Relaxed structures from a DFT study of an O vacancy near the interface of Al2O3 on Al0.25Ga0.75N(0001)

They can include metastable forms and reference structures, such as a clean host or a free molecule. Learned potentials proposed many of the starting structures, and made any amorphous part.

A periodic cell (Al71Ga56H4N75O78, charge +2), relaxed in r2SCAN:
284
Lattice="11.4785 0 0 -0.4415 11.47 0 -0.3357 -0.4538 23.5157" pbc="T T T"
N 3.512 0.923 0.017
N 4.721 6.319 0.039
N 2.534 3.99 0.123
N 7.861 5.5 0.052
N 0.801 10.088 0.07
N 0.363 1.676 0.211
N 8.729 2.403 0.179
N 5.615 3.199 0.182
N 10.952 4.777 0.158
N 3.971 9.354 0.232
N 6.533 0.179 0.348
N 1.737 7.077 0.261
N 10.044 7.838 0.345
N 9.095 10.915 0.335
N 6.924 8.613 0.363
Al 5.18 1.461 0.803
Ga 2.183 2.181 0.759
Ga 10.486 2.984 0.794
Ga 7.411 3.75 0.772
Ga 4.316 4.543 0.762
Ga 1.233 5.257 0.824
Ga 9.568 6.003 0.843
Ga 6.511 6.722 0.789
Al 3.51 7.574 0.79
Ga 2.573 10.636 0.756
Ga 10.949 11.336 0.815
Al 8.284 0.722 0.916
Ga 0.367 8.346 0.864
Al 5.648 9.868 0.933
Ga 8.705 9.099 0.978
N 5.178 1.399 2.713
N 2.163 2.17 2.715
N 10.525 2.965 2.729
N 7.42 3.735 2.731
N 4.321 4.513 2.715
N 6.523 6.786 2.741
N 3.414 7.563 2.693
N 2.559 10.677 2.713
N 8.246 0.685 2.784
N 1.249 5.305 2.761
N 9.621 6.015 2.783
N 0.406 8.307 2.795
N 5.657 9.909 2.795
N 10.95 11.372 2.752
N 8.743 9.093 2.869
Ga 5.643 3.212 3.333
Al 6.513 0.193 3.387
Al 3.45 0.932 3.362
Ga 0.376 1.693 3.375
Ga 8.749 2.471 3.392
Ga 2.561 3.981 3.352
Ga 10.961 4.747 3.397
Ga 7.842 5.514 3.393
Ga 4.753 6.296 3.368
Al 1.703 7.049 3.368
Ga 10.09 7.804 3.412
Ga 6.953 8.576 3.417
Ga 3.865 9.362 3.358
Ga 0.816 10.119 3.399
Ga 9.174 10.9 3.428
N 6.541 0.184 5.274
N 3.421 0.896 5.269
N 0.327 1.718 5.325
N 8.8 2.474 5.336
N 5.659 3.221 5.284
N 2.562 3.976 5.297
N 7.828 5.55 5.335
N 4.806 6.32 5.316
N 1.686 7.039 5.264
N 3.849 9.388 5.303
N 0.841 10.131 5.342
N 10.944 4.705 5.35
N 10.055 7.838 5.352
N 7 8.562 5.364
N 9.186 10.844 5.367
Ga 5.193 1.436 5.915
Ga 2.113 2.192 5.949
Ga 7.432 3.733 5.927
Ga 4.336 4.51 5.894
Ga 1.244 5.259 5.943
Ga 9.627 6.026 5.936
Al 6.542 6.81 5.921
Ga 3.442 7.585 5.922
Ga 0.371 8.33 5.936
Al 8.747 9.087 5.935
Ga 5.645 9.868 5.925
Al 2.565 10.632 5.933
Ga -0.075 -0.086 5.976
Ga 8.305 0.682 5.959
Al 10.521 2.956 5.958
N 4.295 4.494 7.83
N 6.548 6.808 7.805
N 8.768 9.101 7.827
N 2.59 10.607 7.83
N -0.044 -0.061 7.934
N 8.314 0.706 7.916
N 5.191 1.45 7.865
N 2.075 2.225 7.926
N 10.518 2.901 7.865
N 7.466 3.695 7.875
N 1.281 5.227 7.914
N 9.645 6.014 7.878
N 3.451 7.629 7.87
N 0.377 8.322 7.882
N 5.605 9.877 7.875
Ga 5.658 3.243 8.44
Ga 4.768 6.3 8.406
Ga 6.985 8.619 8.441
Ga 6.531 0.191 8.512
Ga 3.425 0.923 8.496
Al 0.344 1.68 8.535
Al 8.774 2.452 8.484
Al 2.597 3.97 8.463
Ga 10.945 4.712 8.487
Ga 7.857 5.519 8.453
Ga 1.699 7.053 8.496
Ga 10.083 7.813 8.489
Al 3.878 9.379 8.477
Ga 0.834 10.097 8.536
Ga 9.21 10.87 8.526
N 4.766 6.278 10.325
N 8.807 2.477 10.379
N 5.643 3.284 10.377
N 2.679 3.974 10.374
N 7.834 5.537 10.401
N 10.1 7.792 10.431
N 6.96 8.688 10.377
N 3.88 9.416 10.38
N 6.503 0.201 10.485
N 3.411 0.899 10.465
N 0.313 1.663 10.485
N 10.931 4.683 10.461
N 1.713 7.026 10.469
N 0.885 10.055 10.508
N 9.221 10.852 10.485
Ga 7.434 3.725 10.943
Ga 1.276 5.198 10.876
Ga 6.506 6.858 10.903
Ga 5.173 1.523 11.001
Ga 2.098 2.219 10.99
Al 4.403 4.559 10.97
Ga 9.603 6.019 11.037
Ga 3.504 7.598 10.97
Al 5.627 9.898 10.988
Ga 8.317 0.685 11.083
Al 10.5 2.931 11.053
Ga 0.377 8.263 11.123
Ga 8.752 9.07 11.054
Al 2.586 10.619 11.098
Ga -0.05 -0.204 11.176
H 8.408 0.743 12.625
O 4.734 4.774 12.736
O 1.263 4.985 12.732
O 6.49 7.29 12.685
O 5.37 9.881 12.735
O 4.825 2.037 12.82
O 7.361 3.389 12.806
O 9.174 6.111 12.848
O 3.786 7.472 12.801
O 1.876 2.369 12.92
O 10.48 2.986 12.903
O 8.978 8.791 12.892
O 2.623 10.883 12.904
O 0.285 7.871 13.034
O -0.281 10.656 12.993
Al 7.991 7.433 13.566
Al 8.82 2.875 13.732
Al 0.644 3.532 13.682
Al 5.684 3.466 13.663
Al 5.28 8.256 13.698
Al 3.356 2.064 13.826
Al 3.921 6.001 13.78
Al 0.856 6.368 13.764
Al 4.218 10.736 13.796
Al 10.511 9.086 13.92
Al 1.54 -0.26 14.142
Al 9.496 5.702 14.517
O -0.226 5.142 14.626
O 8.613 1.367 14.705
O 3.973 3.503 14.721
O 2.359 6.175 14.735
O 5.498 0.494 14.803
O 6.921 8.485 14.824
O 4.22 9.319 14.836
O 0.301 0.958 14.878
O 7.729 6.072 14.924
O 5.065 6.676 14.88
O 3.01 0.757 15.016
O 9.117 4.01 15.037
O 10.004 7.491 15.001
O 9.417 10.123 15.101
Al 10.076 0.383 15.179
O 6.624 3.176 15.225
O 0.798 9.826 15.204
Al 6.953 1.273 15.476
O 1.365 3.302 15.505
Al 7.946 9.489 15.878
Al 6.444 7.015 15.954
Al 7.666 4.449 16.119
Al 3.038 3.713 16.172
Al 4.438 0.812 16.31
Al -0.266 4.835 16.425
O 7.181 10.963 16.414
Al 0.479 1.85 16.466
Al 2.167 6.519 16.463
Al 4.011 9.09 16.521
O 10.315 1.08 16.773
O 0.465 6.391 16.806
Al 10.02 7.435 16.811
O 2.464 8.206 16.771
Al 1.021 9.315 16.835
O 9.62 5.628 16.963
O 8.221 8.095 17.021
O 6.047 1.361 17.065
O 3.662 2.331 17.106
O 5.244 7.978 17.128
O 6.901 5.807 17.232
O 2.951 5.141 17.256
O 3.86 10.724 17.27
O -0.247 3.343 17.391
O -0.601 8.896 17.363
O 8.419 3.489 17.577
Al 7.04 0.232 17.902
O 1.353 1.19 17.947
Al 9.501 2.154 17.852
Al 9.166 4.761 18.542
Al 7.8 6.918 18.47
O 1.59 9.857 18.481
O 8.394 0.997 18.642
Al 2.807 2.02 18.554
Al 4.961 7.535 18.825
O 9.674 7.34 18.917
Al 10.216 9.191 19.029
O 2.054 3.516 19.13
O 5.796 10.671 19.088
Al 1.419 -0.143 19.243
Al 2.797 5.251 19.237
O 3.728 8.75 19.249
Al 3.971 10.58 19.189
Al 0.216 3.324 19.329
O 10.766 4.863 19.329
O 1.557 6.579 19.299
O 8.599 9.999 19.274
O 10.766 10.907 19.304
O 10.458 2.054 19.394
O 6.619 7.922 19.366
O 3.287 0.586 19.465
O 4.362 6.06 19.492
Al 9.735 0.338 19.606
O 7.98 5.458 19.593
Al 1.931 8.357 19.563
Al -0.261 6.608 19.728
Al 7.002 9.591 19.739
O 0.11 8.451 20.03
O 1.575 -0.31 21.092
O 2.923 5.014 21.132
O 3.943 10.582 21.146
O 0.517 3.473 21.193
O 9.217 0.507 21.314
O 6.667 1.95 21.266
O 3.578 2.305 21.399
O 8.928 3.733 21.42
O 5.803 4.604 21.377
Al 7.589 5.075 21.416
O 10.687 6.209 21.429
O 2.077 8.583 21.361
Al 4.475 5.838 21.509
O 4.948 7.668 21.522
O 7.131 9.618 21.493
Al 3.214 0.443 21.575
O 7.92 6.921 21.65
O 9.957 9.174 21.636
Al 0.47 9.507 21.667
Al 8.296 2.027 21.812
Al 5.336 2.873 21.82
Al 2.24 3.539 21.778
Al 10.574 4.404 21.813
Al 3.706 8.966 21.885
Al 9.577 7.448 22.047
Al 8.681 10.361 22.037
Al 6.608 8.025 22.07
H 0.025 1.202 22.705
H 6.206 -0.285 22.838
H 1.373 6.631 22.756

A periodic cell (Al71Ga56H4N75O78, charge +2), relaxed in r2SCAN:
284
Lattice="11.4785 0 0 -0.4415 11.47 0 -0.3357 -0.4538 23.5157" pbc="T T T"
N 3.516 0.936 0.008
N 2.558 4.028 0.074
N 10.974 4.814 0.147
N 7.855 5.5 0.099
N 0.809 10.121 0.075
N 0.372 1.706 0.208
N 8.74 2.41 0.202
N 5.619 3.187 0.236
N 4.709 6.308 0.232
N 6.921 8.604 0.209
N 3.955 9.366 0.24
N 1.746 7.111 0.277
N 6.544 0.182 0.351
N 10.048 7.859 0.353
N 9.123 10.943 0.351
Ga 2.194 2.214 0.726
Al 5.184 1.445 0.815
Ga 10.498 3.021 0.781
Ga 7.418 3.745 0.803
Ga 4.312 4.505 0.833
Ga 1.249 5.28 0.808
Ga 9.585 6.021 0.84
Ga 6.55 6.777 0.808
Ga 2.574 10.658 0.759
Ga 10.964 11.362 0.828
Al 8.295 0.73 0.921
Al 3.493 7.612 0.854
Ga 0.364 8.378 0.865
Ga 8.671 9.111 0.923
Al 5.671 9.852 0.877
N 5.183 1.398 2.725
N 2.172 2.193 2.7
N 10.533 2.987 2.728
N 3.41 7.586 2.739
N 2.565 10.693 2.721
N 8.252 0.697 2.793
N 7.424 3.744 2.758
N 4.324 4.511 2.767
N 1.261 5.323 2.758
N 9.627 6.031 2.785
N 6.535 6.812 2.758
N 0.407 8.326 2.801
N 8.734 9.107 2.834
N 5.67 9.907 2.761
N 10.962 11.39 2.765
Al 6.518 0.188 3.374
Al 3.45 0.947 3.359
Ga 0.385 1.714 3.363
Ga 8.761 2.481 3.392
Ga 5.651 3.208 3.351
Ga 2.555 3.994 3.366
Ga 10.97 4.767 3.389
Ga 7.851 5.53 3.393
Ga 4.762 6.312 3.374
Al 1.697 7.066 3.381
Ga 10.084 7.827 3.394
Ga 6.961 8.597 3.423
Ga 3.88 9.387 3.36
Ga 0.825 10.133 3.403
Ga 9.179 10.904 3.41
N 6.54 0.184 5.268
N 3.423 0.909 5.27
N 0.336 1.735 5.32
N 8.805 2.485 5.343
N 5.662 3.226 5.303
N 2.559 3.993 5.311
N 10.948 4.725 5.346
N 7.831 5.564 5.338
N 4.811 6.333 5.327
N 1.682 7.052 5.278
N 10.053 7.855 5.343
N 3.859 9.403 5.31
N 7.005 8.578 5.373
N 0.848 10.14 5.35
N 9.191 10.85 5.359
Ga 8.304 0.684 5.938
Ga 5.197 1.437 5.912
Ga 2.12 2.205 5.945
Al 10.531 2.976 5.944
Ga 7.435 3.751 5.922
Ga 4.337 4.524 5.895
Ga 9.629 6.045 5.926
Al 6.548 6.824 5.921
Ga 3.442 7.6 5.921
Ga 0.365 8.341 5.939
Al 8.752 9.098 5.938
Ga 5.649 9.876 5.938
Al 2.573 10.643 5.932
Ga -0.07 -0.071 5.958
Ga 1.241 5.275 5.952
N 4.294 4.509 7.837
N 6.555 6.822 7.808
N 8.774 9.107 7.836
N 2.599 10.615 7.833
N -0.037 -0.042 7.92
N 8.307 0.707 7.899
N 5.194 1.449 7.866
N 2.092 2.24 7.921
N 10.53 2.925 7.85
N 7.465 3.718 7.876
N 1.275 5.243 7.93
N 9.644 6.034 7.871
N 3.448 7.638 7.873
N 0.368 8.327 7.893
N 5.607 9.879 7.895
Al 8.779 2.459 8.425
Ga 5.653 3.246 8.421
Ga 4.775 6.319 8.402
Ga 6.528 0.194 8.519
Ga 3.427 0.93 8.495
Al 0.361 1.705 8.502
Al 2.595 3.986 8.463
Ga 10.932 4.741 8.491
Ga 7.868 5.545 8.459
Ga 1.702 7.067 8.506
Ga 10.079 7.812 8.511
Ga 6.991 8.623 8.451
Al 3.876 9.38 8.492
Ga 0.838 10.108 8.516
Ga 9.217 10.886 8.499
N 8.815 2.476 10.301
N 4.781 6.297 10.317
N 0.34 1.705 10.443
N 5.638 3.276 10.365
N 2.673 3.998 10.38
N 7.846 5.556 10.421
N 6.976 8.682 10.393
N 3.875 9.405 10.402
N 6.495 0.195 10.514
N 3.407 0.9 10.47
N 10.898 4.719 10.472
N 1.707 7.04 10.492
N 10.085 7.784 10.473
N 0.887 10.067 10.483
N 9.239 10.879 10.462
Ga 7.453 3.725 10.838
Al 4.408 4.579 10.933
Ga 1.255 5.213 10.878
Ga 6.508 6.857 10.944
Ga 8.325 0.707 11.027
Ga 5.153 1.524 11.019
Ga 2.12 2.236 10.998
Al 10.493 2.943 10.97
Ga 3.507 7.579 11.019
Ga 8.764 9.106 11.038
Al 5.63 9.871 10.997
Ga -0.018 -0.136 11.103
Ga 0.369 8.287 11.106
Al 2.583 10.619 11.108
Ga 9.57 6.032 11.169
H 8.471 0.855 12.558
O 7.428 3.37 12.687
O 4.786 4.771 12.683
O 1.161 5.004 12.728
O 6.534 7.258 12.741
O 5.396 9.733 12.735
O 10.462 2.944 12.804
O 3.799 7.315 12.832
O 4.771 2.105 12.852
O 1.896 2.399 12.932
O 9.031 8.916 12.903
O -0.155 10.847 12.913
O 2.658 10.854 12.913
O 9.06 6.161 13.04
O 0.223 7.973 13.064
Al 5.791 3.476 13.436
Al 8.84 2.762 13.623
Al 0.564 3.499 13.563
Al 8.057 7.554 13.557
Al 0.789 6.42 13.746
Al 5.237 8.093 13.738
Al 4.224 10.582 13.745
Al 10.671 9.386 13.787
Al 3.349 2.292 13.944
Al 3.868 5.809 13.884
Al 1.629 -0.121 14.164
O 8.583 1.232 14.607
O 11.035 5.521 14.604
O 5.5 0.316 14.709
O 2.282 6.218 14.706
O 3.884 3.819 14.785
Al 9.246 5.59 14.794
O 4.227 9.213 14.835
O 7.002 8.305 14.934
O 0.36 0.931 14.989
O 3.056 0.912 15.041
O 6.495 2.932 14.99
O 9.027 3.81 14.989
O 4.989 6.608 14.985
O 9.604 10.282 14.965
O 0.886 9.864 15.113
Al 6.915 1.198 15.215
O 7.455 5.685 15.192
Al 10.112 0.506 15.257
O 0.806 3.445 15.309
O 9.408 7.768 15.389
Al 8.32 9.3 15.641
Al 7.441 4.082 16.061
Al 6.409 6.901 16.081
Al 4.522 0.743 16.275
Al -0.135 4.756 16.253
Al 2.244 6.497 16.437
Al 0.448 2.024 16.468
Al 4.199 3.969 16.525
Al 4.05 9.056 16.535
O 7.532 10.461 16.625
O 10.216 1.436 16.723
O 9.738 5.589 16.707
O 0.544 6.379 16.806
O 2.488 8.207 16.761
Al 1.093 9.378 16.771
O 6.282 1.135 16.865
Al 10.39 7.267 16.858
O 5.811 4.367 17.09
O 3.927 2.314 17.152
O 5.292 8.003 17.195
O 3.889 10.702 17.248
O 3.093 5.186 17.284
O -0.544 8.931 17.259
O -0.048 3.491 17.518
O 8.354 3.738 17.601
O 7.27 6.403 17.635
Al 7.268 0.055 17.79
O 1.416 1.234 17.845
Al 9.427 2.408 17.963
Al 8.884 5.474 18.382
O 1.611 9.894 18.436
Al 2.838 2.067 18.476
O 8.434 1.049 18.611
Al 6.289 5.248 18.566
O 9.816 7.23 18.663
Al 5.07 7.676 18.918
Al 10.248 9.22 18.922
O 5.849 10.719 19.054
Al 1.451 -0.085 19.177
O 2.173 3.554 19.191
Al 2.92 5.282 19.208
O 4.711 5.939 19.175
Al 4.025 10.616 19.191
O -0.687 10.958 19.174
Al 0.171 3.492 19.314
O 1.652 6.592 19.302
O 3.718 8.759 19.271
O 8.65 9.989 19.265
O 3.303 0.619 19.434
O 10.488 2.133 19.416
O 10.568 4.95 19.374
Al 1.919 8.4 19.533
Al 9.8 0.423 19.57
O 7.606 5.074 19.711
Al -0.221 6.603 19.706
Al 7.051 9.678 19.8
O 6.462 8.073 19.853
O 0.09 8.466 19.945
O 1.56 -0.273 21.05
O 3.06 5.103 21.09
O 3.94 10.581 21.141
O 0.56 3.629 21.154
O 9.287 0.55 21.299
O 6.699 2 21.302
O 2.024 8.624 21.344
O 3.603 2.318 21.414
O 10.771 6.301 21.447
O 8.958 3.747 21.534
O 5.732 4.603 21.523
Al 7.571 5.012 21.541
Al 3.208 0.458 21.55
O 7.991 6.853 21.633
O 4.798 7.557 21.603
O 7.196 9.725 21.558
Al 2.288 3.604 21.692
O 10.011 9.207 21.656
Al 0.451 9.55 21.657
Al 8.34 2.049 21.828
Al 10.582 4.484 21.776
Al 6.607 8.01 21.787
Al 5.332 2.848 21.881
Al 4.466 5.814 21.889
Al 3.658 8.953 21.886
Al 9.598 7.474 22.052
Al 8.741 10.412 22.05
H 0.023 1.219 22.703
H 6.239 -0.277 22.841
H 1.376 6.687 22.772

A periodic cell (Al71Ga56H4N75O78, charge +2), relaxed in r2SCAN:
284
Lattice="11.4785 0 0 -0.4415 11.47 0 -0.3357 -0.4538 23.5157" pbc="T T T"
N 8.678 2.419 0.04
N 5.667 3.169 0.052
N 2.557 3.988 0.114
N 10.973 4.812 0.138
N 7.865 5.523 0.065
N 4.708 6.323 0.076
N 0.796 10.116 0.052
N 0.35 1.697 0.18
N 6.929 8.624 0.197
N 6.529 0.176 0.3
N 1.741 7.097 0.263
N 10.05 7.877 0.334
N 3.947 9.382 0.252
N 9.105 10.951 0.317
Al 5.173 1.453 0.742
Ga 2.172 2.19 0.741
Ga 10.471 3.016 0.723
Ga 7.416 3.766 0.741
Ga 4.337 4.538 0.734
Ga 6.51 6.787 0.745
Ga 1.251 5.271 0.814
Ga 9.592 6.039 0.826
Al 3.503 7.594 0.799
Ga 2.559 10.658 0.75
Ga 10.948 11.354 0.805
Al 8.273 0.742 0.86
Ga 0.37 8.371 0.855
Ga 8.668 9.115 0.914
Al 5.665 9.849 0.876
N 8.236 0.709 2.736
N 5.17 1.409 2.661
N 2.152 2.18 2.698
N 10.505 2.977 2.673
N 7.412 3.743 2.692
N 4.331 4.505 2.685
N 6.521 6.81 2.708
N 3.407 7.571 2.698
N 2.551 10.692 2.706
N 10.945 11.385 2.741
N 1.252 5.313 2.753
N 9.619 6.031 2.765
N 0.404 8.322 2.788
N 8.727 9.109 2.821
N 5.662 9.91 2.75
Al 6.505 0.198 3.343
Al 3.442 0.945 3.343
Ga 0.36 1.71 3.35
Ga 5.642 3.211 3.317
Ga 2.562 3.988 3.337
Ga 4.756 6.302 3.343
Ga 3.866 9.375 3.337
Ga 8.741 2.484 3.367
Ga 10.955 4.755 3.371
Ga 7.835 5.531 3.36
Al 1.696 7.06 3.367
Ga 10.078 7.827 3.386
Ga 6.951 8.589 3.401
Ga 0.81 10.132 3.394
Ga 9.16 10.911 3.392
N 6.524 0.191 5.238
N 3.41 0.906 5.253
N 0.315 1.733 5.305
N 8.787 2.485 5.314
N 5.648 3.225 5.268
N 2.554 3.984 5.286
N 10.933 4.71 5.328
N 7.814 5.555 5.307
N 4.798 6.321 5.298
N 1.672 7.044 5.264
N 10.041 7.848 5.332
N 3.84 9.394 5.289
N 0.83 10.137 5.338
N 9.173 10.851 5.341
N 6.99 8.568 5.351
Ga 8.286 0.688 5.929
Ga 5.18 1.44 5.903
Ga 2.103 2.201 5.941
Al 10.509 2.966 5.948
Ga 7.418 3.743 5.915
Ga 4.325 4.516 5.891
Ga 1.23 5.263 5.94
Ga 9.613 6.033 5.913
Al 6.531 6.814 5.907
Ga 3.433 7.589 5.913
Ga 0.355 8.334 5.933
Al 8.737 9.094 5.924
Ga 5.633 9.875 5.909
Al 2.556 10.639 5.923
Ga -0.086 -0.073 5.956
N 4.275 4.498 7.833
N 6.535 6.809 7.795
N 8.758 9.1 7.821
N 2.576 10.611 7.825
N -0.051 -0.046 7.917
N 8.288 0.71 7.886
N 5.167 1.452 7.854
N 2.065 2.232 7.923
N 10.501 2.907 7.859
N 7.441 3.702 7.868
N 1.257 5.228 7.92
N 9.623 6.014 7.856
N 3.437 7.626 7.87
N 0.356 8.318 7.884
N 5.588 9.878 7.861
Ga 5.633 3.24 8.444
Ga 4.761 6.3 8.415
Ga 6.966 8.62 8.43
Ga 6.504 0.194 8.499
Ga 3.404 0.925 8.507
Al 0.337 1.694 8.535
Al 8.751 2.452 8.462
Al 2.577 3.974 8.477
Ga 10.913 4.723 8.496
Ga 7.845 5.525 8.457
Ga 1.684 7.052 8.504
Ga 10.064 7.795 8.494
Al 3.861 9.379 8.473
Ga 0.818 10.098 8.527
Ga 9.199 10.887 8.488
N 4.767 6.274 10.34
N 8.774 2.466 10.353
N 5.608 3.272 10.39
N 2.651 3.983 10.397
N 7.816 5.534 10.409
N 10.068 7.754 10.449
N 6.945 8.69 10.37
N 3.859 9.411 10.379
N 9.22 10.882 10.438
N 6.462 0.199 10.467
N 3.38 0.889 10.488
N 0.31 1.687 10.496
N 10.876 4.693 10.474
N 1.696 7.021 10.49
N 0.863 10.045 10.5
Ga 7.409 3.719 10.921
Ga 1.229 5.195 10.896
Ga 6.506 6.859 10.939
Ga 5.134 1.514 11.035
Ga 2.099 2.226 11.05
Al 10.456 2.93 11.034
Al 4.38 4.56 10.992
Ga 3.497 7.592 10.978
Ga 8.754 9.105 10.975
Al 5.606 9.897 10.981
Ga 8.282 0.678 11.053
Ga 0.346 8.254 11.127
Al 2.562 10.602 11.118
Ga -0.053 -0.181 11.151
Ga 9.542 6.002 11.152
H 8.306 0.676 12.586
O 1.107 4.968 12.739
O 6.593 7.301 12.72
O 5.367 9.859 12.731
O 7.354 3.408 12.777
O 4.703 4.74 12.773
O 3.858 7.461 12.793
O 9.074 8.945 12.809
O 4.764 2.032 12.876
O 10.408 2.973 12.879
O 2.617 10.807 12.938
O 1.913 2.409 12.996
O 8.985 6.073 13.009
O -0.227 10.724 12.963
O 0.227 7.875 13.057
Al 8.152 7.635 13.522
Al 5.705 3.404 13.636
Al 0.548 3.485 13.626
Al 5.323 8.241 13.692
Al 8.774 2.86 13.751
Al 3.965 6.014 13.813
Al 0.817 6.363 13.791
Al 4.207 10.671 13.813
Al 10.599 9.22 13.876
Al 3.36 2.179 14.011
Al 1.154 11.175 14.172
O 8.668 1.271 14.585
O -0.395 5.447 14.684
O 2.385 6.134 14.672
O 5.521 0.379 14.809
Al 9.305 5.688 14.773
O 6.953 8.507 14.753
O 4.195 3.526 14.937
O 5.093 6.73 14.932
O 4.26 9.272 14.884
O 0.379 0.82 14.962
O 9.501 7.551 15.001
O 3.05 0.764 15.075
O 6.701 2.893 15.102
O 9.052 3.926 15.124
O 0.751 9.686 15.127
O 9.482 10.147 15.084
Al 10.126 0.402 15.179
Al 7.038 1.059 15.399
O 0.804 3.353 15.383
O 7.464 5.775 15.646
Al 8.007 9.495 15.802
Al 6.482 7.215 16.034
Al 7.513 4.079 16.197
Al 4.512 0.732 16.335
Al -0.136 4.726 16.338
O 7.273 10.974 16.343
Al 0.453 1.9 16.43
Al 2.376 6.309 16.441
Al 4.008 8.997 16.574
O 10.255 1.224 16.722
Al 4.43 3.85 16.697
O 2.483 8.073 16.726
Al 0.976 9.106 16.761
O 9.726 5.692 16.93
Al 9.611 7.482 16.856
O 6.168 1.296 17.035
O 0.81 5.992 16.996
O 7.966 8.171 17.002
O 3.873 2.255 17.233
O 5.276 7.895 17.247
O 3.385 5.15 17.346
O 10.802 8.728 17.302
O 3.928 10.66 17.286
O -0.28 3.358 17.54
O 6.021 4.088 17.5
O 8.418 3.604 17.806
Al 7.184 0.196 17.874
O 1.373 1.191 17.859
Al 9.657 2.325 17.927
O 1.546 9.792 18.349
Al 2.776 2.027 18.511
O 8.452 1.109 18.617
Al 9.201 5.429 18.663
Al 6.985 3.667 18.979
O 9.738 7.193 18.975
Al 5.035 7.554 18.986
Al 10.222 9.141 18.998
Al 1.439 -0.176 19.125
O 2.077 3.542 19.118
O 5.881 10.709 19.072
Al 2.867 5.267 19.25
O 3.739 8.784 19.238
O 8.623 10.024 19.155
Al 4.054 10.595 19.183
O -0.695 10.877 19.188
O 3.27 0.553 19.419
Al 0.223 3.387 19.357
O 1.657 6.608 19.389
Al 9.786 0.34 19.54
O 10.543 2.026 19.484
O 10.721 4.898 19.503
Al 1.965 8.394 19.539
O 4.423 6.062 19.6
O 7.737 5.11 19.665
Al 7.067 9.575 19.707
Al -0.131 6.633 19.768
O 6.502 7.975 19.796
O 0.133 8.479 19.997
O 6.779 2.516 20.609
O 1.554 -0.29 21.019
O 3.985 10.625 21.142
O 9.167 0.545 21.234
O 0.558 3.493 21.212
O 2.936 5.007 21.159
O 3.623 2.315 21.327
O 2.072 8.665 21.344
Al 3.192 0.446 21.511
O 8.995 3.811 21.49
O 5.777 4.698 21.45
O 10.826 6.312 21.496
O 7.187 9.711 21.474
Al 7.597 5.113 21.57
Al 4.424 5.899 21.574
O 8.012 6.891 21.626
O 4.83 7.681 21.622
O 9.976 9.233 21.595
Al 0.468 9.548 21.637
Al 8.374 2.133 21.656
Al 5.323 2.974 21.709
Al 2.259 3.535 21.771
Al 10.646 4.494 21.773
Al 6.61 8.03 21.783
Al 3.685 9.014 21.911
Al 9.624 7.496 22.031
Al 8.698 10.415 22.025
H 0.036 1.212 22.674
H 6.211 -0.354 22.793
H 1.363 6.652 22.758
N 3.158 0.487 23.485
